Relaxed structures from a DFT study of a free-standing 0.43 nm thick (10-10) film of Co (P63/mmc); 4 atomic layers, both faces Co-terminated and cut 0.71 Å above the next layer

They can include metastable forms, forms that only their symmetry keeps from distorting, and reference structures, such as a clean host or a free molecule. Many lattices were held, and may come from another functional.

A film (4 Co atoms, net moment 6.9 μB), relaxed in PBEsol:
4
Lattice="2.454 0 0 0 3.9624 0 0 0 17.8" pbc="T T F"
Co 0 0.991 7.592
Co 1.227 2.972 8.168
Co 1.227 0.991 9.632
Co 0 2.972 10.208
